Relaxed point defects in SnMgCa2Te4 (R-3m)

Each is one defect in a periodic cell, named by the atoms that it adds and removes. Nearby atoms may have rearranged, and its site needn't be the most stable one. Unless it was free, the lattice is the bulk crystal's, which may come from another functional.

Ca in place of one Te atom (Ca15Mg7Sn7Te27, charge -1, atomic moments summing to 0.3 μB), relaxed in r2SCAN+rVV10:
56
Lattice="-11.0112 -3.8144 0 -8.809 7.6288 0 -2.2022 -1.2715 -14.5707" pbc="T T T"
Sn -11.045 -1.245 -14.565
Sn -6.638 -1.292 -14.524
Sn -8.756 2.537 -14.537
Te -15.436 1.275 -12.763
Te -13.227 -2.583 -12.684
Te -8.895 -2.597 -12.695
Te -19.89 1.33 -12.652
Te -11.045 1.348 -12.702
Te -6.524 1.254 -12.697
Te -13.192 5.122 -12.675
Ca -8.796 0.023 -11.004
Ca -13.252 -0.043 -10.937
Ca -17.679 0.057 -10.933
Ca -15.404 3.819 -10.93
Ca -11.028 3.919 -10.656
Ca -11.241 -3.854 -10.521
Ca -4.169 -0.107 -10.493
Te -6.77 -1.26 -9.02
Te -15.599 -1.119 -9.025
Te -10.889 -1.049 -9.034
Te -13.247 2.37 -9.013
Te -8.735 2.42 -9.003
Te -17.498 2.623 -9
Mg -13.229 -2.036 -7.764
Mg -13.703 4.792 -7.612
Mg -8.269 4.79 -7.515
Ca -10.976 6.338 -7.46
Mg -8.897 -2.522 -7.297
Mg -6.567 1.184 -7.3
Mg -15.401 1.268 -7.292
Mg -10.968 1.335 -7.291
Te -13.202 0.023 -5.698
Te -8.8 0.005 -5.678
Te -4.431 -0.021 -5.656
Te -15.476 3.781 -5.655
Te -10.983 3.78 -5.652
Te -10.97 -3.809 -5.631
Te -6.506 3.747 -5.619
Ca -11.012 -1.266 -3.789
Ca -6.607 -1.263 -3.779
Ca -17.627 2.53 -3.761
Ca -8.788 2.543 -3.765
Ca -4.338 2.494 -3.765
Ca -13.203 2.555 -3.792
Ca -11.007 6.349 -3.73
Te -8.811 -2.526 -1.906
Te -15.396 1.253 -1.93
Te -10.999 1.292 -1.923
Te -6.591 1.284 -1.876
Te -2.187 1.255 -1.891
Te -13.24 5.085 -1.908
Te -8.789 5.085 -1.896
Sn -13.188 -0.019 -0.041
Sn 0.001 -0.001 -0.007
Sn -15.455 3.819 -0.041
Sn -11.007 3.865 -0.029

Ca in place of one Te atom (Ca15Mg7Sn7Te27, charge -3, atomic moments summing to 0.5 μB), loosely relaxed in r2SCAN+rVV10:
56
Lattice="-11.0112 -3.8144 0 -8.809 7.6288 0 -2.2022 -1.2715 -14.5707" pbc="T T T"
Sn -11.095 -1.253 -14.532
Sn -17.74 2.677 -14.527
Sn -3.198 -0.651 -14.351
Sn -13.672 2.881 -14.405
Ca -10.802 4.146 -14.112
Te -8.859 -2.465 -12.727
Te -15.486 1.305 -12.68
Te -6.661 1.33 -12.677
Sn -13.369 5.18 -12.669
Te -11.035 1.353 -12.613
Te -13.122 -2.326 -12.361
Te -19.697 1.409 -12.399
Ca -8.858 0.033 -10.877
Ca -4.437 -0.002 -10.869
Ca -15.489 3.891 -10.909
Ca -17.603 0.006 -10.761
Ca -13.259 0.192 -10.753
Ca -10.96 -3.687 -10.738
Ca -11.102 3.93 -10.69
Te -15.436 -1.249 -8.904
Te -11.035 -1.154 -8.873
Te -6.687 -1.21 -8.937
Te -17.62 2.6 -8.881
Te -13.321 2.643 -8.887
Te -8.859 2.567 -8.904
Te -11.051 6.455 -8.863
Mg -13.257 -2.485 -7.276
Mg -8.852 -2.512 -7.294
Mg -15.485 1.303 -7.28
Mg -11.084 1.304 -7.29
Mg -6.704 1.293 -7.328
Mg -8.887 5.142 -7.311
Mg -13.323 5.155 -7.317
Te -11.079 -3.777 -5.722
Te -13.302 0.033 -5.705
Te -8.873 -0.035 -5.673
Te -4.57 0.024 -5.732
Te -15.472 3.836 -5.652
Te -11.127 3.794 -5.74
Te -6.746 3.866 -5.741
Ca -4.626 2.63 -3.901
Ca -11.186 6.34 -3.89
Ca -8.924 2.441 -3.806
Ca -17.685 2.619 -3.774
Ca -11.111 -1.315 -3.744
Ca -6.676 -1.275 -3.717
Ca -13.238 2.528 -3.734
Te -8.949 5.047 -2.365
Te -2.543 1.252 -2.299
Te -8.857 -2.512 -1.901
Te -11.091 1.172 -1.928
Te -15.483 1.272 -1.943
Te -6.671 1.267 -1.906
Te -13.331 5.074 -1.946
Sn -6.245 3.495 -0.165
Sn -13.136 -0.398 -0.121

Mg in place of one Te atom (Ca14Mg8Sn7Te27, charge +2), relaxed in r2SCAN+rVV10:
56
Lattice="-11.0112 -3.8144 0 -8.809 7.6288 0 -2.2022 -1.2715 -14.5707" pbc="T T T"
Sn -15.454 -1.312 -14.569
Sn -17.568 2.51 -14.568
Sn -8.807 2.58 -14.56
Sn -11.052 -1.269 -14.479
Mg -13.213 5.266 -13.334
Te -13.249 -2.575 -12.687
Te -8.795 -2.53 -12.683
Te -6.58 1.231 -12.688
Te -19.843 1.273 -12.69
Te -15.396 1.312 -12.691
Te -11.038 1.313 -12.681
Ca -11.035 -3.81 -10.793
Ca -17.618 -0.005 -10.81
Ca -13.205 0.009 -10.791
Ca -8.812 0 -10.793
Ca -4.404 0.119 -10.655
Ca -15.49 3.785 -10.701
Ca -10.939 3.784 -10.7
Te -11.008 -1.265 -8.916
Te -6.597 -1.272 -8.932
Te -15.408 -1.198 -8.882
Te -17.664 2.525 -8.905
Te -8.77 2.522 -8.891
Te -13.213 2.571 -8.939
Te -11.021 6.359 -8.925
Mg -13.187 -2.52 -7.276
Mg -8.836 -2.541 -7.284
Mg -15.425 1.306 -7.26
Mg -11.012 1.264 -7.287
Mg -6.587 1.279 -7.251
Mg -13.219 5.093 -7.296
Mg -8.819 5.073 -7.257
Te -11.017 -3.818 -5.66
Te -13.209 0.026 -5.671
Te -8.809 -0.009 -5.654
Te -4.387 0.01 -5.678
Te -15.432 3.828 -5.682
Te -11.03 3.818 -5.677
Te -6.598 3.812 -5.648
Ca -11.036 -1.262 -3.802
Ca -6.582 -1.263 -3.831
Ca -17.608 2.538 -3.796
Ca -13.234 2.556 -3.798
Ca -8.815 2.561 -3.835
Ca -4.376 2.559 -3.793
Ca -11.004 6.36 -3.783
Te -8.836 -2.523 -1.878
Te -15.414 1.274 -1.889
Te -6.588 1.251 -1.866
Te -2.197 1.286 -1.892
Te -13.244 5.083 -1.923
Te -8.78 5.065 -1.906
Te -10.981 1.353 -1.841
Sn -4.605 0.028 -0.088
Sn -19.649 3.836 -0.127
Sn -11.038 3.722 -0.04

Mg in place of one Te atom (Ca14Mg8Sn7Te27, charge +4), relaxed in r2SCAN+rVV10:
56
Lattice="-11.0112 -3.8144 0 -8.809 7.6288 0 -2.2022 -1.2715 -14.5707" pbc="T T T"
Sn -21.99 2.528 -14.566
Te -8.748 -2.495 -12.785
Te -11.04 1.178 -12.789
Te -13.198 -2.592 -12.679
Te -15.445 1.278 -12.728
Te -6.651 1.341 -12.749
Te -13.167 5.115 -12.661
Te -19.858 1.267 -12.647
Ca -10.855 -3.737 -10.993
Ca -4.525 0.088 -10.991
Ca -11.028 3.628 -10.999
Ca -17.621 0.027 -10.873
Ca -13.25 -0.021 -10.906
Ca -8.825 0.014 -10.91
Ca -15.395 3.816 -10.914
Te -15.408 -1.302 -8.953
Te -11.025 -1.294 -8.988
Te -6.581 -1.243 -9.007
Te -17.597 2.572 -8.962
Te -13.184 2.555 -8.967
Te -8.84 2.593 -8.968
Mg -8.801 -2.477 -7.396
Mg -10.969 1.251 -7.372
Mg -6.658 1.254 -7.392
Mg -13.207 -1.926 -7.265
Mg -15.399 1.269 -7.325
Mg -13.802 4.763 -7.312
Mg -8.232 4.808 -7.273
Mg -11.046 6.307 -6.842
Te -11.095 -3.876 -5.841
Te -4.35 -0.057 -5.796
Te -11.013 3.862 -5.765
Te -8.805 -0.004 -5.748
Te -13.182 0.205 -5.603
Te -6.435 3.671 -5.606
Te -15.625 3.75 -5.602
Ca -6.655 -1.284 -3.772
Ca -10.981 -1.206 -3.791
Ca -8.763 2.506 -3.781
Ca -17.668 2.433 -3.7
Ca -4.276 2.541 -3.688
Ca -13.269 2.65 -3.692
Ca -11.025 6.354 -3.55
Te -8.843 -2.587 -1.976
Te -11.007 1.325 -1.953
Te -15.406 1.264 -1.879
Te -6.554 1.265 -1.943
Te -2.101 1.3 -1.908
Te -8.829 5.029 -1.904
Te -13.272 5.134 -1.873
Sn -8.808 -0.052 -0.113
Sn -13.195 0.039 -0.035
Sn -4.356 0.065 -0.046
Sn -15.452 3.805 -0.022
Sn -11.045 3.797 -0.02
Sn -6.633 3.803 -0.05

Mg in place of one Te atom (Ca14Mg8Sn7Te27, charge -2, atomic moments summing to 0.8 μB), relaxed in r2SCAN+rVV10:
56
Lattice="-11.0112 -3.8144 0 -8.809 7.6288 0 -2.2022 -1.2715 -14.5707" pbc="T T T"
Sn -6.26 -1.312 -14.362
Sn -2.526 -1.251 -14.427
Sn -13.261 2.714 -14.197
Te -13.217 -2.508 -12.695
Te -8.821 -2.549 -12.687
Te -15.462 1.207 -12.676
Te -10.997 1.236 -12.665
Te -19.861 1.277 -12.681
Te -6.629 1.303 -12.682
Mg -13.166 5.08 -12.675
Ca -11.026 -3.824 -10.859
Ca -17.666 0.003 -10.831
Ca -13.224 -0.002 -10.829
Ca -8.797 -0.026 -10.836
Ca -4.412 0.053 -10.825
Ca -15.43 3.768 -10.835
Ca -10.985 3.766 -10.773
Te -15.425 -1.254 -8.911
Te -11.015 -1.279 -8.926
Te -6.598 -1.284 -8.931
Te -13.218 2.514 -8.905
Te -8.793 2.518 -8.9
Te -17.627 2.55 -8.921
Te -11.009 6.368 -8.919
Mg -13.21 -2.545 -7.291
Mg -8.804 -2.536 -7.289
Mg -11.025 1.247 -7.282
Mg -15.414 1.28 -7.274
Mg -6.601 1.251 -7.284
Mg -13.216 5.078 -7.321
Mg -8.819 5.101 -7.292
Te -11.012 -3.816 -5.68
Te -13.22 -0.009 -5.667
Te -8.801 -0.003 -5.684
Te -4.397 -0.007 -5.688
Te -15.407 3.818 -5.676
Te -11.027 3.811 -5.696
Te -6.622 3.823 -5.686
Ca -10.977 -1.273 -3.765
Ca -4.442 2.547 -3.782
Ca -17.624 2.557 -3.761
Ca -6.564 -1.249 -3.734
Ca -13.19 2.551 -3.737
Ca -8.83 2.561 -3.745
Ca -11.008 6.337 -3.75
Te -8.742 -2.531 -1.957
Te -6.638 1.314 -1.951
Te -2.22 1.305 -1.994
Te -11.007 1.225 -1.942
Te -15.419 1.272 -1.924
Te -13.191 5.079 -1.907
Te -8.804 5.107 -1.941
Sn -13.19 0.024 -0.069
Sn -8.769 -0.006 -0.102
Sn -6.677 3.827 -0.076
Sn -15.46 3.88 -0.061

Mg in place of one Te atom (Ca14Mg8Sn7Te27, charge -4), loosely relaxed in r2SCAN+rVV10:
56
Lattice="-11.0112 -3.8144 0 -8.809 7.6288 0 -2.2022 -1.2715 -14.5707" pbc="T T T"
Sn -13.214 3.103 -14.281
Sn -11.508 6.096 -14.266
Sn -6.107 -1.532 -14.215
Te -8.91 -2.571 -12.678
Te -13.216 -2.452 -12.663
Te -15.445 1.219 -12.69
Te -10.952 1.216 -12.66
Te -19.76 1.272 -12.668
Te -6.65 1.349 -12.672
Mg -13.188 5.074 -12.355
Ca -11.074 -3.832 -10.872
Ca -13.215 0.042 -10.866
Ca -8.773 -0.029 -10.869
Ca -4.428 0.112 -10.87
Ca -15.523 3.759 -10.889
Ca -17.613 0.015 -10.84
Ca -10.892 3.756 -10.843
Te -11.012 -1.262 -8.933
Te -6.608 -1.273 -8.927
Te -15.401 -1.233 -8.897
Te -8.771 2.517 -8.891
Te -17.648 2.562 -8.904
Te -13.212 2.552 -8.941
Te -11.012 6.374 -8.913
Mg -13.22 5.085 -7.356
Mg -13.199 -2.545 -7.302
Mg -8.805 -2.521 -7.306
Mg -6.603 1.249 -7.291
Mg -15.399 1.291 -7.292
Mg -11.04 1.263 -7.309
Mg -8.823 5.101 -7.293
Te -11.01 -3.813 -5.69
Te -13.221 -0.012 -5.681
Te -8.819 -0.008 -5.692
Te -4.413 -0.006 -5.704
Te -15.402 3.82 -5.695
Te -11.036 3.815 -5.714
Te -6.616 3.828 -5.686
Ca -4.44 2.53 -3.758
Ca -17.607 2.574 -3.76
Ca -10.99 -1.289 -3.732
Ca -6.595 -1.243 -3.721
Ca -13.189 2.527 -3.74
Ca -8.842 2.543 -3.749
Ca -11.014 6.361 -3.75
Te -8.761 -2.544 -1.952
Te -11.02 1.221 -1.967
Te -6.653 1.312 -1.961
Te -2.225 1.294 -2.029
Te -13.215 5.064 -2.005
Te -8.783 5.094 -2.028
Te -15.42 1.266 -1.945
Sn -13.174 -0.029 -0.06
Sn -8.805 -0.003 -0.099
Sn -6.671 3.798 -0.041
Sn -15.418 3.866 -0.046

Mg in place of one Te atom (Ca14Mg8Sn7Te27, charge +1, atomic moments summing to 0.3 μB), relaxed in r2SCAN+rVV10:
56
Lattice="-11.0112 -3.8144 0 -8.809 7.6288 0 -2.2022 -1.2715 -14.5707" pbc="T T T"
Sn -8.822 2.581 -14.556
Sn -15.448 -1.263 -14.532
Sn -10.999 -1.338 -14.518
Mg -13.287 5.059 -13.046
Te -13.254 -2.575 -12.685
Te -8.753 -2.53 -12.691
Te -6.574 1.231 -12.697
Te -19.891 1.276 -12.689
Te -15.4 1.315 -12.696
Te -11.041 1.319 -12.685
Ca -11.017 -3.807 -10.824
Ca -17.636 0.006 -10.841
Ca -13.216 0.007 -10.812
Ca -8.821 0.004 -10.816
Ca -4.41 0.066 -10.683
Ca -15.449 3.795 -10.677
Ca -10.979 3.784 -10.688
Te -11.011 -1.27 -8.923
Te -6.622 -1.251 -8.903
Te -15.421 -1.219 -8.904
Te -17.656 2.525 -8.91
Te -13.211 2.536 -8.893
Te -8.775 2.529 -8.898
Te -11.012 6.368 -8.911
Mg -13.199 -2.519 -7.282
Mg -8.83 -2.536 -7.289
Mg -15.414 1.292 -7.27
Mg -11.01 1.266 -7.288
Mg -6.587 1.289 -7.265
Mg -13.216 5.097 -7.289
Mg -8.811 5.086 -7.267
Te -11.006 -3.806 -5.663
Te -13.2 0.012 -5.663
Te -8.809 0.016 -5.667
Te -4.387 0.016 -5.679
Te -15.421 3.828 -5.688
Te -11.013 3.822 -5.673
Te -6.598 3.83 -5.662
Ca -10.993 -1.256 -3.802
Ca -6.59 -1.256 -3.816
Ca -17.595 2.572 -3.783
Ca -13.223 2.555 -3.801
Ca -8.789 2.565 -3.813
Ca -4.396 2.571 -3.801
Ca -10.995 6.369 -3.788
Te -8.775 -2.493 -1.918
Te -15.408 1.283 -1.895
Te -6.564 1.261 -1.864
Te -2.203 1.327 -1.938
Te -13.218 5.086 -1.931
Te -8.773 5.071 -1.925
Te -10.972 1.346 -1.846
Sn -4.422 0.037 -0.135
Sn -0.118 -0.02 -0.068
Sn -11.019 3.744 -0.094
Sn -15.454 3.821 -0.013

Mg in place of one Te atom (Ca14Mg8Sn7Te27, charge -1, atomic moments summing to 1.2 μB), relaxed in r2SCAN+rVV10:
56
Lattice="-11.0112 -3.8144 0 -8.809 7.6288 0 -2.2022 -1.2715 -14.5707" pbc="T T T"
Sn -11.144 6.284 -14.459
Sn -6.476 -1.349 -14.413
Sn -13.226 2.694 -14.422
Mg -13.197 5.095 -12.816
Te -13.229 -2.537 -12.687
Te -8.821 -2.538 -12.685
Te -19.831 1.274 -12.684
Te -15.425 1.27 -12.686
Te -11.012 1.274 -12.672
Te -6.607 1.276 -12.677
Ca -11.028 -3.814 -10.833
Ca -17.626 0.005 -10.829
Ca -13.222 0.002 -10.828
Ca -8.809 -0.001 -10.824
Ca -4.408 0.036 -10.769
Ca -15.443 3.803 -10.789
Ca -10.985 3.802 -10.764
Te -11.013 -1.271 -8.924
Te -6.611 -1.268 -8.912
Te -15.42 -1.248 -8.907
Te -17.63 2.547 -8.915
Te -13.216 2.537 -8.912
Te -8.793 2.539 -8.907
Te -11.004 6.372 -8.904
Mg -13.209 -2.535 -7.285
Mg -8.814 -2.537 -7.283
Mg -15.418 1.282 -7.275
Mg -11.019 1.26 -7.285
Mg -6.608 1.27 -7.276
Mg -13.216 5.084 -7.302
Mg -8.815 5.093 -7.28
Te -11.013 -3.818 -5.673
Te -13.221 -0.005 -5.669
Te -8.814 -0.004 -5.677
Te -4.403 0.002 -5.679
Te -15.414 3.819 -5.673
Te -11.026 3.817 -5.683
Te -6.615 3.821 -5.671
Ca -11.004 -1.281 -3.761
Ca -6.592 -1.25 -3.756
Ca -13.201 2.544 -3.76
Ca -8.828 2.548 -3.768
Ca -4.415 2.541 -3.767
Ca -17.616 2.556 -3.768
Ca -11.009 6.36 -3.758
Te -8.772 -2.537 -1.927
Te -11.013 1.239 -1.936
Te -15.415 1.276 -1.913
Te -6.64 1.306 -1.934
Te -2.212 1.279 -1.923
Te -13.206 5.085 -1.918
Te -8.8 5.091 -1.923
Sn -13.187 0.001 -0.052
Sn -8.811 0 -0.081
Sn -15.429 3.838 -0.043
Sn -6.631 3.789 -0.041

Sn in place of one Te atom (Ca14Mg7Sn8Te27, charge -2), loosely relaxed in r2SCAN+rVV10:
56
Lattice="-11.0112 -3.8144 0 -8.809 7.6288 0 -2.2022 -1.2715 -14.5707" pbc="T T T"
Sn -6.404 -1.377 -14.352
Sn -13.215 2.78 -14.357
Sn -11.207 6.252 -14.367
Te -13.218 -2.513 -12.667
Te -8.844 -2.547 -12.674
Te -10.999 1.249 -12.667
Te -19.807 1.269 -12.671
Te -15.44 1.254 -12.676
Te -6.623 1.302 -12.665
Sn -13.215 5.089 -12.657
Ca -15.409 3.82 -10.855
Ca -11.023 -3.821 -10.829
Ca -17.626 0.006 -10.815
Ca -13.227 0.005 -10.829
Ca -8.807 -0.001 -10.828
Ca -4.415 -0.014 -10.844
Ca -11.031 3.821 -10.843
Te -15.418 -1.268 -8.91
Te -11.013 -1.27 -8.922
Te -6.615 -1.267 -8.906
Te -13.213 2.531 -8.908
Te -8.812 2.549 -8.914
Te -17.608 2.558 -8.917
Te -11.003 6.37 -8.904
Mg -13.214 -2.542 -7.296
Mg -8.804 -2.537 -7.291
Mg -15.412 1.272 -7.29
Mg -11.022 1.269 -7.293
Mg -6.619 1.271 -7.295
Mg -13.219 5.088 -7.306
Mg -8.806 5.096 -7.301
Te -11.011 -3.819 -5.682
Te -13.224 -0.014 -5.668
Te -8.82 0.002 -5.688
Te -4.404 0.003 -5.683
Te -15.406 3.818 -5.671
Te -11.028 3.82 -5.688
Te -6.618 3.822 -5.677
Ca -10.995 -1.294 -3.758
Ca -6.586 -1.244 -3.753
Ca -13.193 2.541 -3.754
Ca -4.42 2.533 -3.758
Ca -17.614 2.563 -3.764
Ca -8.841 2.556 -3.762
Ca -11.01 6.361 -3.756
Te -8.749 -2.527 -1.955
Te -11.019 1.212 -1.962
Te -6.66 1.317 -1.965
Te -15.413 1.275 -1.921
Te -2.208 1.271 -1.933
Te -13.199 5.083 -1.925
Te -8.802 5.105 -1.935
Sn -13.172 0.005 -0.053
Sn -8.806 0.004 -0.101
Sn -6.636 3.778 -0.048
Sn -15.439 3.856 -0.047

Sn in place of one Te atom (Ca14Mg7Sn8Te27, charge -1, atomic moments summing to 0.6 μB), loosely relaxed in r2SCAN+rVV10:
56
Lattice="-11.0112 -3.8144 0 -8.809 7.6288 0 -2.2022 -1.2715 -14.5707" pbc="T T T"
Sn -6.418 -1.344 -14.356
Sn -11.182 6.283 -14.395
Sn -13.197 2.75 -14.346
Te -13.209 -2.533 -12.694
Te -8.825 -2.533 -12.692
Te -19.821 1.28 -12.688
Te -15.423 1.262 -12.696
Te -11.014 1.257 -12.69
Te -6.625 1.292 -12.694
Sn -13.206 5.1 -12.674
Ca -11.019 -3.819 -10.824
Ca -17.631 0.009 -10.82
Ca -13.226 -0.002 -10.823
Ca -8.811 -0.004 -10.82
Ca -4.419 0.011 -10.823
Ca -15.413 3.813 -10.825
Ca -11.021 3.808 -10.816
Te -15.424 -1.264 -8.92
Te -11.016 -1.273 -8.927
Te -6.616 -1.27 -8.915
Te -13.215 2.528 -8.912
Te -8.81 2.541 -8.925
Te -17.618 2.55 -8.92
Te -11.014 6.367 -8.919
Mg -13.215 -2.542 -7.294
Mg -8.81 -2.536 -7.287
Mg -15.413 1.274 -7.284
Mg -11.02 1.264 -7.288
Mg -6.617 1.268 -7.289
Mg -13.219 5.084 -7.304
Mg -8.813 5.092 -7.296
Te -11.014 -3.817 -5.678
Te -13.22 -0.009 -5.665
Te -8.815 0.001 -5.674
Te -4.406 0 -5.684
Te -15.414 3.817 -5.669
Te -11.023 3.817 -5.686
Te -6.615 3.82 -5.676
Ca -11.003 -1.284 -3.758
Ca -6.588 -1.256 -3.755
Ca -13.199 2.545 -3.761
Ca -4.415 2.536 -3.772
Ca -17.621 2.555 -3.77
Ca -8.825 2.553 -3.763
Ca -11.013 6.359 -3.764
Te -8.772 -2.538 -1.934
Te -11.013 1.243 -1.923
Te -15.418 1.268 -1.913
Te -6.633 1.297 -1.935
Te -2.224 1.272 -1.915
Te -13.199 5.075 -1.913
Te -8.809 5.095 -1.924
Sn -13.179 0.005 -0.059
Sn -8.797 -0.001 -0.089
Sn -6.635 3.797 -0.064
Sn -15.43 3.852 -0.06

Te in place of one Ca atom (Ca31Mg16Sn16Te65, charge +2), relaxed in r2SCAN+rVV10:
128
Lattice="-17.618 0 0 -8.809 -15.2576 0 -8.809 5.0859 14.5707" pbc="T T T"
Sn -17.621 -15.209 0.043
Sn -21.982 -7.651 0.033
Sn -13.257 -7.652 0.036
Sn -17.62 -0.001 0.008
Sn -8.811 -7.683 0.102
Sn -11.052 -3.797 0.084
Sn -6.569 -3.793 0.088
Te -17.617 -12.75 1.85
Te -19.856 -8.877 1.848
Te -15.385 -8.88 1.847
Te -26.428 -12.704 1.893
Te -22.015 -12.712 1.888
Te -13.223 -12.711 1.888
Te -24.218 -8.901 1.905
Te -11.019 -8.9 1.905
Te -22.026 -5.082 1.898
Te -17.62 -5.092 1.886
Te -13.213 -5.082 1.899
Te -8.81 -5.085 1.913
Te -19.829 -1.275 1.892
Te -15.411 -1.275 1.892
Te -11.015 -1.279 1.898
Te -6.607 -1.275 1.899
Ca -17.622 -10.174 3.741
Ca -26.429 -10.182 3.802
Ca -22.039 -10.184 3.791
Ca -13.201 -10.183 3.791
Ca -24.23 -6.353 3.798
Ca -11.01 -6.352 3.797
Ca -19.819 -6.336 3.79
Ca -15.421 -6.336 3.788
Ca -22.009 -2.535 3.806
Ca -17.619 -2.539 3.769
Ca -13.232 -2.535 3.807
Ca -8.811 -2.549 3.797
Ca -19.819 1.27 3.769
Ca -15.42 1.27 3.769
Ca -11.028 1.263 3.785
Ca -6.592 1.263 3.786
Te -19.796 -11.428 5.638
Te -15.441 -11.428 5.637
Te -17.62 -7.658 5.633
Te -28.635 -11.471 5.702
Te -24.222 -11.472 5.704
Te -26.429 -7.635 5.671
Te -22.018 -7.631 5.663
Te -13.221 -7.629 5.664
Te -24.217 -3.807 5.672
Te -19.795 -3.803 5.704
Te -15.442 -3.804 5.703
Te -11.02 -3.808 5.673
Te -22.004 0.021 5.7
Te -17.617 0.001 5.659
Te -13.233 0.022 5.7
Te -8.81 0.006 5.662
Mg -21.968 -12.684 7.265
Mg -17.619 -12.71 7.283
Mg -13.27 -12.685 7.267
Mg -28.629 -8.9 7.291
Mg -24.229 -8.901 7.291
Mg -19.818 -8.904 7.284
Mg -15.423 -8.904 7.284
Mg -17.62 -5.156 7.261
Mg -26.428 -5.088 7.289
Mg -22.028 -5.087 7.292
Mg -13.211 -5.085 7.293
Mg -24.227 -1.275 7.292
Mg -19.813 -1.266 7.294
Mg -15.424 -1.266 7.297
Mg -11.012 -1.276 7.293
Mg -17.623 2.528 7.301
Te -26.431 -10.176 8.915
Te -22.014 -10.177 8.903
Te -17.62 -10.175 8.898
Te -13.226 -10.175 8.904
Te -24.221 -6.367 8.902
Te -19.815 -6.37 8.901
Te -15.425 -6.369 8.903
Te -11.02 -6.366 8.901
Te -22.024 -2.546 8.913
Te -13.215 -2.546 8.917
Te -8.81 -2.541 8.902
Te -11.008 1.278 8.902
Te -6.615 1.278 8.902
Te -17.62 -2.455 8.979
Te -19.748 1.222 8.971
Te -15.496 1.221 8.972
Ca -28.652 -11.441 10.772
Ca -24.206 -11.441 10.771
Ca -19.817 -11.444 10.803
Ca -15.422 -11.444 10.802
Ca -26.428 -7.629 10.786
Ca -22.024 -7.631 10.799
Ca -17.619 -7.636 10.804
Ca -13.216 -7.631 10.798
Ca -24.228 -3.821 10.785
Ca -19.816 -3.842 10.771
Ca -15.423 -3.84 10.772
Ca -11.009 -3.82 10.786
Ca -22.04 0.01 10.773
Ca -13.199 0.011 10.774
Ca -8.81 -0.004 10.8
Te -17.621 -0.007 11.041
Te -28.623 -8.91 12.683
Te -24.235 -8.912 12.681
Te -19.823 -8.901 12.686
Te -15.415 -8.902 12.686
Te -26.429 -5.09 12.674
Te -22.021 -5.074 12.684
Te -17.619 -5.086 12.688
Te -13.217 -5.075 12.684
Te -24.215 -1.281 12.685
Te -19.802 -1.267 12.656
Te -15.442 -1.263 12.657
Te -11.023 -1.28 12.684
Te -22.022 2.537 12.686
Te -17.62 2.512 12.658
Te -13.22 2.538 12.685
Te -8.81 2.539 12.686
Sn -28.653 -6.372 14.517
Sn -24.202 -6.373 14.516
Sn -26.429 -2.52 14.518
Sn -30.852 -10.17 14.565
Sn -22.006 -10.169 14.564
Sn -19.814 -6.376 14.566
Sn -15.423 -6.378 14.566
Sn -24.238 1.287 14.567
Sn -11.001 1.288 14.567
